Relaxed crystal structures

Sc4ZrC4 (I4/m), relaxed in r2SCAN:
{"group": "I4/m", "cell": {"a": 7.498, "c": 4.646}, "sites": [["Sc", "8h", 0.1829, 0.388, 0], ["Zr", "2a", 0, 0, 0], ["C", "8h", 0.0987, 0.7124, 0]]}

Sc4TaC4 (C2/m), relaxed in r2SCAN:
{"group": "C2/m", "cell": {"a": 10.884, "b": 3.269, "c": 8.054, "beta": 120.03}, "sites": [["Ta", "2a", 0, 0, 0], ["Sc", "4i", 0.2043, 0, 0.8136], ["Sc", "4i", 0.612, 0, 0.3884], ["C", "4i", 0.1988, 0, 0.2923], ["C", "4i", 0.5909, 0, 0.8995]]}

Sc4TaC4 (R-3m), relaxed in r2SCAN:
{"group": "R-3m", "cell": {"a": 3.274, "c": 41.355}, "sites": [["Ta", "3a", 0, 0, 0], ["Sc", "6c", 0, 0, 0.3968], ["Sc", "6c", 0, 0, 0.2093], ["C", "6c", 0, 0, 0.3037], ["C", "6c", 0, 0, 0.0985]]}

Sc4TaC4 (C2/m), relaxed in r2SCAN:
{"group": "C2/m", "cell": {"a": 23.391, "b": 3.262, "c": 6.535, "beta": 98.43}, "sites": [["Ta", "4i", 0.6999, 0, 0.8513], ["Sc", "4i", 0.4951, 0, 0.247], ["Sc", "4i", 0.1011, 0, 0.0328], ["Sc", "4i", 0.1004, 0, 0.5708], ["Sc", "4i", 0.7044, 0, 0.3523], ["C", "2a", 0, 0, 0], ["C", "2c", 0, 0, 0.5], ["C", "4i", 0.6055, 0, 0.8053], ["C", "4i", 0.2017, 0, 0.0932], ["C", "4i", 0.1989, 0, 0.6104]]}

Sc4TaC4 (C2/m), relaxed in PBEsol:
{"group": "C2/m", "cell": {"a": 23.219, "b": 3.231, "c": 6.473, "beta": 98.42}, "sites": [["Ta", "4i", 0.7, 0, 0.8516], ["Sc", "4i", 0.4954, 0, 0.2473], ["Sc", "4i", 0.1012, 0, 0.0348], ["Sc", "4i", 0.1005, 0, 0.5688], ["Sc", "4i", 0.7039, 0, 0.3526], ["C", "2a", 0, 0, 0], ["C", "2c", 0, 0, 0.5], ["C", "4i", 0.6052, 0, 0.8048], ["C", "4i", 0.2015, 0, 0.094], ["C", "4i", 0.1989, 0, 0.6097]]}

Lu4TaC4 (C2/m), relaxed in r2SCAN:
{"group": "C2/m", "cell": {"a": 24.259, "b": 3.368, "c": 6.775, "beta": 98.51}, "sites": [["Ta", "4i", 0.7013, 0, 0.8539], ["Lu", "4i", 0.4953, 0, 0.2471], ["Lu", "4i", 0.103, 0, 0.0369], ["Lu", "4i", 0.1021, 0, 0.5692], ["Lu", "4i", 0.7041, 0, 0.3509], ["C", "2a", 0, 0, 0], ["C", "2c", 0, 0, 0.5], ["C", "4i", 0.6082, 0, 0.807], ["C", "4i", 0.2038, 0, 0.0874], ["C", "4i", 0.2002, 0, 0.619]]}

Sc4NbC4 (C2/m), relaxed in r2SCAN:
{"group": "C2/m", "cell": {"a": 23.424, "b": 3.268, "c": 6.541, "beta": 98.44}, "sites": [["Nb", "4i", 0.6999, 0, 0.8521], ["Sc", "4i", 0.4952, 0, 0.2472], ["Sc", "4i", 0.101, 0, 0.0328], ["Sc", "4i", 0.1004, 0, 0.5712], ["Sc", "4i", 0.7044, 0, 0.3526], ["C", "2a", 0, 0, 0], ["C", "2c", 0, 0, 0.5], ["C", "4i", 0.605, 0, 0.8051], ["C", "4i", 0.2013, 0, 0.0942], ["C", "4i", 0.1986, 0, 0.6081]]}

Sc4TaC4 (C2/m), relaxed in r2SCAN:
{"group": "C2/m", "cell": {"a": 5.665, "b": 16.498, "c": 5.648, "beta": 109.79}, "sites": [["Ta", "4i", 0.7572, 0, 0.2442], ["Sc", "8j", 0.2635, 0.0944, 0.2598], ["Sc", "8j", 0.7476, 0.1933, 0.2756], ["C", "2a", 0, 0, 0], ["C", "2d", 0.5, 0, 0.5], ["C", "4h", 0, 0.093, 0.5], ["C", "4g", 0, 0.4051, 0], ["C", "4h", 0, 0.2967, 0.5]]}

Sc4VC4 (C2/m), relaxed in r2SCAN:
{"group": "C2/m", "cell": {"a": 5.589, "b": 16.288, "c": 5.561, "beta": 110.07}, "sites": [["V", "4i", 0.7615, 0, 0.2432], ["Sc", "8j", 0.2631, 0.0932, 0.2588], ["Sc", "8j", 0.7488, 0.1912, 0.2728], ["C", "2a", 0, 0, 0], ["C", "2d", 0.5, 0, 0.5], ["C", "4h", 0, 0.0886, 0.5], ["C", "4g", 0, 0.4091, 0], ["C", "4h", 0, 0.2966, 0.5]]}

Sc4NbC4 (C2/m), relaxed in r2SCAN:
{"group": "C2/m", "cell": {"a": 5.676, "b": 16.509, "c": 5.661, "beta": 109.81}, "sites": [["Nb", "4i", 0.7577, 0, 0.2443], ["Sc", "8j", 0.2638, 0.0943, 0.26], ["Sc", "8j", 0.7474, 0.1936, 0.2759], ["C", "2a", 0, 0, 0], ["C", "2d", 0.5, 0, 0.5], ["C", "4h", 0, 0.0936, 0.5], ["C", "4g", 0, 0.4041, 0], ["C", "4h", 0, 0.2968, 0.5]]}
